Relaxed crystal structures

Sr3LaH9 (Pm-3m), relaxed in r2SCAN:
{"group": "Pm-3m", "cell": {"a": 5.813}, "sites": [["La", "1a", 0, 0, 0], ["Sr", "3c", 0, 0.5, 0.5], ["H", "8g", 0.2352, 0.2352, 0.2352], ["H", "1b", 0.5, 0.5, 0.5]]}

LaBe3H9 (C2221), relaxed in r2SCAN:
{"group": "C222_1", "cell": {"a": 7.851, "b": 10.265, "c": 6.853}, "sites": [["La", "4a", 0.1592, 0, 0], ["Be", "4a", 0.7597, 0, 0], ["Be", "8c", -0.0247, 0.3333, 0.4404], ["H", "4b", 0, 0.3978, 0.25], ["H", "8c", 0.0539, 0.1989, 0.0669], ["H", "8c", 0.1702, 0.3852, 0.9557], ["H", "8c", 0.1197, 0.3619, 0.553], ["H", "8c", 0.1188, 0.0203, 0.6554]]}

LaBe3H9 (P1), relaxed in r2SCAN:
{"group": "P1", "cell": {"a": 6.283, "b": 6.176, "c": 6.579, "alpha": 98.8, "beta": 78.75, "gamma": 103.57}, "sites": [["La", "1a", 0.159, 0.159, 0], ["La", "1a", 0.8787, 0.8103, 0.5005], ["Be", "1a", 0.6994, 0.8291, 0.0732], ["Be", "1a", 0.209, 0.273, 0.5456], ["Be", "1a", 0.6456, 0.3066, 0.5617], ["Be", "1a", 0.2791, 0.6912, 1.0827], ["Be", "1a", 0.6996, 0.3943, 0.1372], ["Be", "1a", 0.2951, 0.6642, 0.6874], ["H", "1a", 0.7114, 0.3949, 0.3585], ["H", "1a", 0.29, 0.5686, 0.8776], ["H", "1a", 0.8941, 0.3461, 0.0154], ["H", "1a", 0.1784, 0.8423, 0.7144], ["H", "1a", 0.7127, 0.1083, 0.5758], ["H", "1a", 0.1136, 0.8215, 1.1388], ["H", "1a", 0.7141, 0.6338, 1.1576], ["H", "1a", 0.1618, 0.4913, 0.5668], ["H", "1a", 0.4023, 0.254, 0.6257], ["H", "1a", 0.4763, 0.8602, 0.1023], ["H", "1a", 0.7389, 0.4993, 0.6863], ["H", "1a", 0.219, 0.5167, 0.2082], ["H", "1a", 0.5071, 0.2704, 1.0718], ["H", "1a", 0.5085, 0.7261, 0.5761], ["H", "1a", 0.0448, 0.148, 0.6889], ["H", "1a", 0.8186, 0.993, 0.2153], ["H", "1a", 0.8257, 0.8825, 0.876], ["H", "1a", 0.1657, 0.141, 0.3575]]}

Sr3LaH9 (P4/mmm), relaxed in r2SCAN:
{"group": "P4/mmm", "cell": {"a": 4.016, "c": 11.761}, "sites": [["La", "1a", 0, 0, 0], ["Sr", "2h", 0.5, 0.5, 0.2468], ["Sr", "1b", 0, 0, 0.5], ["H", "1c", 0.5, 0.5, 0], ["H", "4i", 0, 0.5, 0.1264], ["H", "4i", 0, 0.5, 0.3733]]}

Sr3LaH9 (Pmma), relaxed in r2SCAN:
{"group": "Pmma", "cell": {"a": 5.67, "b": 11.745, "c": 5.734}, "sites": [["Sr", "2e", 0.25, 0, 0.2492], ["Sr", "4k", 0.25, 0.253, 0.7483], ["La", "2f", 0.25, 0.5, 0.2321], ["H", "2f", 0.25, 0.5, 0.804], ["H", "4g", 0, 0.1263, 0], ["H", "4g", 0, 0.3692, 0], ["H", "4h", 0, 0.1269, 0.5], ["H", "4h", 0, 0.3781, 0.5]]}

Sr3LaH9 (P3m1), relaxed in r2SCAN:
{"group": "P3m1", "cell": {"a": 8.178, "c": 10.117}, "sites": [["La", "3d", 0.1574, 0.8426, 0], ["Sr", "1c", "2/3", "1/3", -0.0003], ["Sr", "1a", 0, 0, 0.3164], ["Sr", "3d", 0.5015, 0.4985, 0.324], ["Sr", "3d", 0.8342, 0.1658, 0.6604], ["Sr", "1b", "1/3", "2/3", 0.66], ["H", "1a", 0, 0, 0.9215], ["H", "3d", 0.8828, 0.1172, 0.1262], ["H", "3d", 0.4944, 0.5056, 0.0643], ["H", "1a", 0, 0, 0.5756], ["H", "3d", 0.4997, 0.5003, 0.5782], ["H", "3d", 0.1806, 0.8194, 0.2349], ["H", "1c", "2/3", "1/3", 0.2445], ["H", "3d", 0.1701, 0.8299, 0.7558], ["H", "1c", "2/3", "1/3", 0.7457], ["H", "3d", 0.8351, 0.1649, 0.4137], ["H", "1b", "1/3", "2/3", 0.4169], ["H", "3d", 0.8313, 0.1687, 0.9068], ["H", "1b", "1/3", "2/3", 0.9248]]}

LaYb3H9 (P3m1), relaxed in r2SCAN:
{"group": "P3m1", "cell": {"a": 7.585, "c": 9.258}, "sites": [["La", "3d", 0.164, 0.836, 0], ["Yb", "1c", "2/3", "1/3", 0.0023], ["Yb", "1a", 0, 0, 0.3238], ["Yb", "3d", 0.5009, 0.4991, 0.3312], ["Yb", "3d", 0.8353, 0.1647, 0.6604], ["Yb", "1b", "1/3", "2/3", 0.6516], ["H", "1a", 0, 0, 0.8605], ["H", "3d", 0.8809, 0.1191, 0.1459], ["H", "3d", 0.5052, 0.4948, 0.085], ["H", "1a", 0, 0, 0.5698], ["H", "3d", 0.5001, 0.4999, 0.5784], ["H", "3d", 0.1745, 0.8255, 0.2654], ["H", "1c", "2/3", "1/3", 0.2529], ["H", "3d", 0.1707, 0.8293, 0.7339], ["H", "1c", "2/3", "1/3", 0.7342], ["H", "3d", 0.8321, 0.1679, 0.4181], ["H", "1b", "1/3", "2/3", 0.4153], ["H", "3d", 0.8193, 0.1807, 0.9006], ["H", "1b", "1/3", "2/3", 0.8944]]}

Ca3LaH9 (P3m1), relaxed in r2SCAN:
{"group": "P3m1", "cell": {"a": 7.783, "c": 9.538}, "sites": [["La", "3d", 0.1595, 0.8405, 0], ["Ca", "1c", "2/3", "1/3", 0.0025], ["Ca", "1a", 0, 0, 0.3242], ["Ca", "3d", 0.5023, 0.4977, 0.3313], ["Ca", "3d", 0.8333, 0.1667, 0.6574], ["Ca", "1b", "1/3", "2/3", 0.6521], ["H", "1a", 0, 0, 0.9032], ["H", "3d", 0.8844, 0.1156, 0.1362], ["H", "3d", 0.5009, 0.4991, 0.0751], ["H", "1a", 0, 0, 0.5759], ["H", "3d", 0.5004, 0.4996, 0.5787], ["H", "3d", 0.1832, 0.8168, 0.248], ["H", "1c", "2/3", "1/3", 0.2505], ["H", "3d", 0.1709, 0.8291, 0.7437], ["H", "1c", "2/3", "1/3", 0.7397], ["H", "3d", 0.8345, 0.1655, 0.416], ["H", "1b", "1/3", "2/3", 0.4195], ["H", "3d", 0.824, 0.176, 0.9023], ["H", "1b", "1/3", "2/3", 0.9149]]}

Ba3LaH9 (P3m1), relaxed in r2SCAN:
{"group": "P3m1", "cell": {"a": 8.613, "c": 10.752}, "sites": [["La", "3d", 0.1546, 0.8454, 0], ["Ba", "1c", "2/3", "1/3", -0.0017], ["Ba", "1a", 0, 0, 0.309], ["Ba", "3d", 0.5008, 0.4992, 0.3165], ["Ba", "3d", 0.835, 0.165, 0.6615], ["Ba", "1b", "1/3", "2/3", 0.6691], ["H", "1a", 0, 0, 0.9433], ["H", "3d", 0.8797, 0.1203, 0.1189], ["H", "3d", 0.4889, 0.5111, 0.0532], ["H", "1a", 0, 0, 0.5705], ["H", "3d", 0.499, 0.501, 0.5766], ["H", "3d", 0.179, 0.821, 0.22], ["H", "1c", "2/3", "1/3", 0.2415], ["H", "3d", 0.1685, 0.8315, 0.7694], ["H", "1c", "2/3", "1/3", 0.7476], ["H", "3d", 0.8355, 0.1645, 0.4118], ["H", "1b", "1/3", "2/3", 0.4164], ["H", "3d", 0.8393, 0.1607, 0.9104], ["H", "1b", "1/3", "2/3", 0.9289]]}

Ca3LaH9 (P-3m1), relaxed in r2SCAN:
{"group": "P-3m1", "cell": {"a": 7.729, "c": 9.479}, "sites": [["Ca", "3e", 0.5, 0, 0], ["Ca", "6i", 0.1712, 0.8288, 0.3455], ["La", "1a", 0, 0, 0], ["La", "2d", "1/3", "2/3", 0.6447], ["H", "2c", 0, 0, 0.2468], ["H", "2d", "1/3", "2/3", 0.3921], ["H", "2d", "1/3", "2/3", 0.9156], ["H", "3f", 0.5, 0, 0.5], ["H", "6i", 0.1568, 0.8432, 0.5947], ["H", "6i", 0.1679, 0.8321, 0.0822], ["H", "6i", 0.4969, 0.5031, 0.7597]]}

Ca3LaH9 (Cm), relaxed in r2SCAN:
{"group": "Cm", "cell": {"a": 12.883, "b": 11.645, "c": 6.74, "beta": 100.18}, "sites": [["La", "2a", 0.0075, 0, 0.0025], ["La", "4b", 0.2517, 0.1617, 0.2458], ["Ca", "2a", 0.2508, 0, 0.7666], ["Ca", "2a", 0.5032, 0, 0.5012], ["Ca", "2a", 0.752, 0, 0.2594], ["Ca", "4b", 0.0017, 0.3381, -0.0002], ["Ca", "4b", 0.2486, 0.3319, 0.7548], ["Ca", "4b", 0.5068, 0.3339, 0.5131], ["H", "2a", 0.3233, 0, 0.1132], ["H", "2a", 0.1465, 0, 0.279], ["H", "4b", 0.1449, 0.1188, 0.9343], ["H", "4b", 0.1904, 0.338, 0.0683], ["H", "2a", 0.443, 0, 0.8125], ["H", "4b", 0.4367, 0.334, 0.8104], ["H", "2a", 0.6918, 0, 0.5681], ["H", "4b", 0.6926, 0.3305, 0.5656], ["H", "2a", 0.9356, 0, 0.3144], ["H", "4b", 0.9412, 0.3329, 0.3229], ["H", "2a", 0.8138, 0, 0.9417], ["H", "4b", 0.3234, 0.1805, 0.9407], ["H", "2a", 0.0528, 0, 0.6752], ["H", "4b", 0.0648, 0.3357, 0.689], ["H", "2a", 0.3203, 0, 0.4661], ["H", "4b", 0.315, 0.333, 0.4411], ["H", "2a", 0.5684, 0, 0.1939], ["H", "4b", 0.057, 0.178, 0.1994]]}
